Relaxed structures: P4/nmm PrSF(001) on F-43m BAs(110)

6 cells of PrSF(001) on 6 of BAs(110), with [100] along [1-1-1]; the film is strained by +4.2% and −1.7% in the plane and −1.3% along its normal. The learned potential PET-MAD placed the film on the substrate, for up to three pairs of terminations. DFT then relaxed up to 6 Å on each side of the interface, with the rest of the substrate held and the rest of the film rigid, and the same atoms of each slab alone.

The interface (84 As, 84 B, 36 F, 36 Pr and 36 S atoms), relaxed in r2SCAN+rVV10:
276
Lattice="6.7606 4.7805 0 -6.7606 9.5609 0 0 0 56" pbc="T T F"
As -0.004 1.116 6.577
As -3.384 5.897 6.577
As -0.004 5.897 6.577
As 3.377 5.897 6.577
As -3.384 10.677 6.577
As -0.004 10.677 6.577
B 1.687 2.119 7.104
B -1.693 6.899 7.104
B 1.687 6.899 7.104
B 5.068 6.899 7.104
B -1.693 11.68 7.104
B 1.687 11.68 7.104
As -1.69 3.611 8.419
As 1.69 3.611 8.419
As 5.07 3.611 8.419
B -0.001 4.776 8.403
B 3.379 4.776 8.403
As -5.071 8.392 8.419
As -1.69 8.392 8.419
As 1.69 8.392 8.419
B -3.381 9.556 8.403
B -0.001 9.556 8.403
B 3.379 9.556 8.403
B -0.001 14.337 8.403
As 0.003 1.188 10.105
B 1.693 2.383 10.122
As -3.378 5.969 10.105
As 0.003 5.969 10.105
As 3.383 5.969 10.105
B -1.688 7.164 10.122
B 1.693 7.164 10.122
B 5.073 7.164 10.122
As -3.378 10.749 10.105
As 0.003 10.749 10.105
B -1.688 11.944 10.122
B 1.693 11.944 10.122
B 0 0 11.797
As -1.69 3.585 11.797
As 1.69 3.585 11.797
As 5.07 3.585 11.797
B -3.38 4.78 11.797
B 0 4.781 11.797
B 3.38 4.78 11.797
As -5.07 8.366 11.797
As -1.69 8.366 11.797
As 1.69 8.366 11.797
B -3.38 9.561 11.797
B 0 9.561 11.797
As 0 1.195 13.487
B -1.69 2.39 13.487
B 1.69 2.39 13.487
As -3.38 5.976 13.487
As 0 5.976 13.487
As 3.38 5.976 13.487
B -5.07 7.171 13.487
B -1.69 7.171 13.487
B 1.69 7.171 13.487
As -3.38 10.756 13.487
As 0 10.756 13.487
B -1.69 11.951 13.487
B 0 0 15.177
As -1.69 3.585 15.177
As 1.69 3.585 15.177
As 5.07 3.585 15.177
B -3.38 4.78 15.177
B 0 4.781 15.177
B 3.38 4.78 15.177
As -5.07 8.366 15.177
As -1.69 8.366 15.177
As 1.69 8.366 15.177
B -3.38 9.561 15.177
B 0 9.561 15.177
As 0 1.195 16.867
B -1.69 2.39 16.867
B 1.69 2.39 16.867
As -3.38 5.976 16.867
As 0 5.976 16.867
As 3.38 5.976 16.867
B -5.07 7.171 16.867
B -1.69 7.171 16.867
B 1.69 7.171 16.867
As -3.38 10.756 16.867
As 0 10.756 16.867
B -1.69 11.951 16.867
B 0 0 18.558
As -1.69 3.585 18.558
As 1.69 3.585 18.558
As 5.07 3.585 18.558
B -3.38 4.78 18.558
B 0 4.781 18.558
B 3.38 4.78 18.558
As -5.07 8.366 18.558
As -1.69 8.366 18.558
As 1.69 8.366 18.558
B -3.38 9.561 18.558
B 0 9.561 18.558
As 0 1.195 20.248
B -1.69 2.39 20.248
B 1.69 2.39 20.248
As -3.38 5.976 20.248
As 0 5.976 20.248
As 3.38 5.976 20.248
B -5.07 7.171 20.248
B -1.69 7.171 20.248
B 1.69 7.171 20.248
As -3.38 10.756 20.248
As 0 10.756 20.248
B -1.69 11.951 20.248
B 0 0 21.938
As -1.69 3.585 21.938
As 1.69 3.585 21.938
As 5.07 3.585 21.938
B -3.38 4.78 21.938
B 0 4.781 21.938
B 3.38 4.78 21.938
As -5.07 8.366 21.938
As -1.69 8.366 21.938
As 1.69 8.366 21.938
B -3.38 9.561 21.938
B 0 9.561 21.938
As 0 1.195 23.628
B -1.69 2.39 23.628
B 1.69 2.39 23.628
As -3.38 5.976 23.628
As 0 5.976 23.628
As 3.38 5.976 23.628
B -5.07 7.171 23.628
B -1.69 7.171 23.628
B 1.69 7.171 23.628
As -3.38 10.756 23.628
As 0 10.756 23.628
B -1.69 11.951 23.628
As -1.703 3.599 25.294
As 1.684 3.609 25.285
B -3.379 4.798 25.326
B -0.022 4.796 25.346
B 3.383 4.757 25.286
As -5.063 8.345 25.315
As -1.69 8.364 25.333
As 1.691 8.369 25.321
B -6.737 9.554 25.29
B -3.375 9.55 25.327
B -0.005 9.558 25.345
As -1.674 13.149 25.318
As 0.027 1.228 26.922
B 1.714 2.413 26.921
As 3.377 5.967 26.927
B 5.066 7.126 26.897
B 1.696 7.13 26.964
As -3.396 10.791 26.993
B -1.689 11.939 27.044
B 1.698 11.931 27.007
As -3.379 5.941 27.082
As -0.009 5.984 27.1
B -1.713 7.181 27.057
As 0.01 10.757 27.059
As 5.127 3.818 28.546
B 0.028 0.17 28.639
As -1.662 3.413 28.629
As 1.714 3.5 28.646
As -5.169 8.355 28.647
B 0.005 4.6 28.674
B 3.338 4.855 28.665
As 1.75 8.221 28.681
As -1.77 8.55 28.668
B 3.446 9.458 28.69
B -3.576 9.646 28.702
B 0.15 9.515 28.758
S 3.408 5.979 30.276
S -4.088 10.449 30.435
S 0.733 10.107 30.523
S -0.029 4.725 30.641
S -2.118 7.477 30.672
S -1.303 12.771 30.74
Pr -0.486 1.579 30.915
Pr -2.854 4.714 31.299
Pr 0.766 7.199 31.38
Pr 2.708 3.694 31.55
Pr -5.141 7.887 31.551
Pr -1.718 10.158 31.839
F -1.801 2.97 32.775
F 1.029 2.63 32.945
F -4.038 6.204 32.911
F 2.302 8.24 32.906
F -6.218 9.534 32.881
F 1.688 5.491 33.002
F 4.399 4.947 33.094
F -1.235 5.837 33.098
F -0.448 8.57 33.1
F -3.449 8.95 33.132
F -0.037 11.454 33.134
F -2.962 11.743 33.136
Pr -0.072 4.242 34.553
Pr 3.368 6.605 34.552
Pr -1.198 13.037 34.641
Pr -2.282 7.378 34.659
Pr 1.112 9.803 34.668
Pr -4.615 10.596 34.66
S -0.617 1.435 35.429
S 2.763 3.825 35.429
S -2.871 4.622 35.429
S 0.51 7.012 35.429
S -5.124 7.809 35.429
S -1.744 10.199 35.429
S -0.054 4.223 37.502
S 3.327 6.614 37.502
S -2.307 7.41 37.502
S 1.073 9.8 37.502
S -4.561 10.597 37.502
S -1.18 12.988 37.502
Pr -0.619 1.434 38.321
Pr 2.762 3.824 38.321
Pr -2.872 4.621 38.321
Pr 0.508 7.011 38.321
Pr -5.126 7.808 38.321
Pr -1.745 10.198 38.321
F 1.072 2.629 39.897
F -1.745 3.027 39.876
F 4.452 5.019 39.897
F 1.635 5.418 39.876
F -1.182 5.816 39.897
F -3.999 6.214 39.876
F 2.199 8.206 39.897
F -0.619 8.605 39.876
F -3.435 9.003 39.897
F -6.252 9.401 39.876
F -0.055 11.393 39.897
F -2.872 11.792 39.876
Pr -0.054 4.224 41.452
Pr 3.326 6.614 41.452
Pr -2.308 7.411 41.452
Pr 1.072 9.801 41.452
Pr -4.561 10.598 41.452
Pr -1.181 12.988 41.452
S -0.617 1.435 42.27
S 2.763 3.825 42.27
S -2.871 4.622 42.27
S 0.51 7.012 42.27
S -5.124 7.809 42.27
S -1.744 10.199 42.27
S -0.054 4.223 44.343
S 3.327 6.614 44.343
S -2.307 7.41 44.343
S 1.073 9.8 44.343
S -4.561 10.597 44.343
S -1.18 12.988 44.343
Pr -0.621 1.431 45.18
Pr 2.76 3.821 45.18
Pr -2.874 4.618 45.18
Pr 0.506 7.008 45.18
Pr -5.128 7.805 45.18
Pr -1.747 10.195 45.18
F 1.083 2.631 46.816
F -1.741 3.025 46.774
F 4.464 5.021 46.816
F 1.639 5.416 46.774
F -1.17 5.818 46.816
F -3.995 6.212 46.774
F 2.21 8.208 46.816
F -0.614 8.603 46.774
F -3.424 9.005 46.816
F -6.248 9.399 46.774
F -0.044 11.395 46.816
F -2.868 11.79 46.774
Pr -0.046 4.224 48.423
Pr 3.335 6.614 48.423
Pr -2.299 7.411 48.423
Pr 1.081 9.801 48.423
Pr -4.553 10.598 48.423
Pr -1.172 12.988 48.423
S -0.608 1.44 49.322
S 2.773 3.83 49.322
S -2.861 4.627 49.322
S 0.519 7.017 49.322
S -5.115 7.814 49.322
S -1.735 10.204 49.322

The strained slab of P4/nmm PrSF(001) alone (36 F, 36 Pr and 36 S atoms), relaxed in r2SCAN+rVV10:
108
Lattice="6.7606 4.7805 0 -6.7606 9.5609 0 0 0 32" pbc="T T F"
S -0.039 4.216 6.674
S 3.342 6.606 6.674
S -2.292 7.403 6.674
S 1.088 9.793 6.674
S -4.546 10.59 6.674
S -1.165 12.98 6.674
Pr -0.602 1.427 7.578
Pr 2.778 3.817 7.578
Pr -2.856 4.614 7.578
Pr 0.525 7.004 7.578
Pr -5.109 7.801 7.578
Pr -1.729 10.191 7.578
F -1.729 3.021 9.129
F 1.651 5.411 9.129
F -3.982 6.208 9.129
F -0.602 8.598 9.129
F -6.236 9.395 9.129
F -2.856 11.785 9.129
F 1.088 2.622 9.18
F 4.469 5.012 9.18
F -1.165 5.809 9.18
F 2.215 8.199 9.18
F -3.419 8.995 9.18
F -0.038 11.386 9.18
Pr -0.038 4.215 10.717
Pr 3.342 6.605 10.717
Pr -2.292 7.402 10.717
Pr 1.089 9.792 10.717
Pr -4.545 10.589 10.717
Pr -1.165 12.979 10.717
S -0.602 1.427 11.543
S 2.779 3.817 11.543
S -2.855 4.614 11.543
S 0.525 7.004 11.543
S -5.109 7.801 11.543
S -1.728 10.191 11.543
S -0.038 4.215 13.615
S 3.342 6.605 13.615
S -2.292 7.402 13.615
S 1.089 9.792 13.615
S -4.545 10.589 13.615
S -1.165 12.979 13.615
Pr -0.603 1.425 14.434
Pr 2.777 3.816 14.434
Pr -2.857 4.612 14.434
Pr 0.524 7.003 14.434
Pr -5.11 7.799 14.434
Pr -1.73 10.19 14.434
F 1.087 2.621 16.011
F -1.73 3.019 15.989
F 4.468 5.011 16.011
F 1.65 5.409 15.989
F -1.166 5.808 16.011
F -3.983 6.206 15.989
F 2.214 8.198 16.011
F -0.603 8.596 15.989
F -3.42 8.995 16.011
F -6.237 9.393 15.989
F -0.04 11.385 16.011
F -2.857 11.783 15.989
Pr -0.039 4.216 17.565
Pr 3.341 6.606 17.565
Pr -2.292 7.403 17.565
Pr 1.088 9.793 17.565
Pr -4.546 10.589 17.565
Pr -1.166 12.98 17.565
S -0.602 1.427 18.384
S 2.779 3.817 18.384
S -2.855 4.614 18.384
S 0.525 7.004 18.384
S -5.109 7.801 18.384
S -1.728 10.191 18.384
S -0.038 4.215 20.456
S 3.342 6.605 20.456
S -2.292 7.402 20.456
S 1.089 9.792 20.456
S -4.545 10.589 20.456
S -1.165 12.979 20.456
Pr -0.605 1.423 21.293
Pr 2.775 3.813 21.293
Pr -2.859 4.61 21.293
Pr 0.522 7 21.293
Pr -5.112 7.797 21.293
Pr -1.732 10.187 21.293
F 1.099 2.623 22.93
F -1.726 3.017 22.887
F 4.479 5.013 22.93
F 1.655 5.407 22.887
F -1.155 5.81 22.93
F -3.979 6.204 22.887
F 2.225 8.2 22.93
F -0.599 8.594 22.887
F -3.408 8.997 22.93
F -6.233 9.391 22.887
F -0.028 11.387 22.93
F -2.852 11.781 22.887
Pr -0.03 4.216 24.536
Pr 3.35 6.606 24.536
Pr -2.284 7.402 24.536
Pr 1.097 9.793 24.536
Pr -4.537 10.589 24.536
Pr -1.157 12.98 24.536
S -0.592 1.431 25.435
S 2.788 3.821 25.435
S -2.846 4.618 25.435
S 0.534 7.008 25.435
S -5.099 7.805 25.435
S -1.719 10.195 25.435
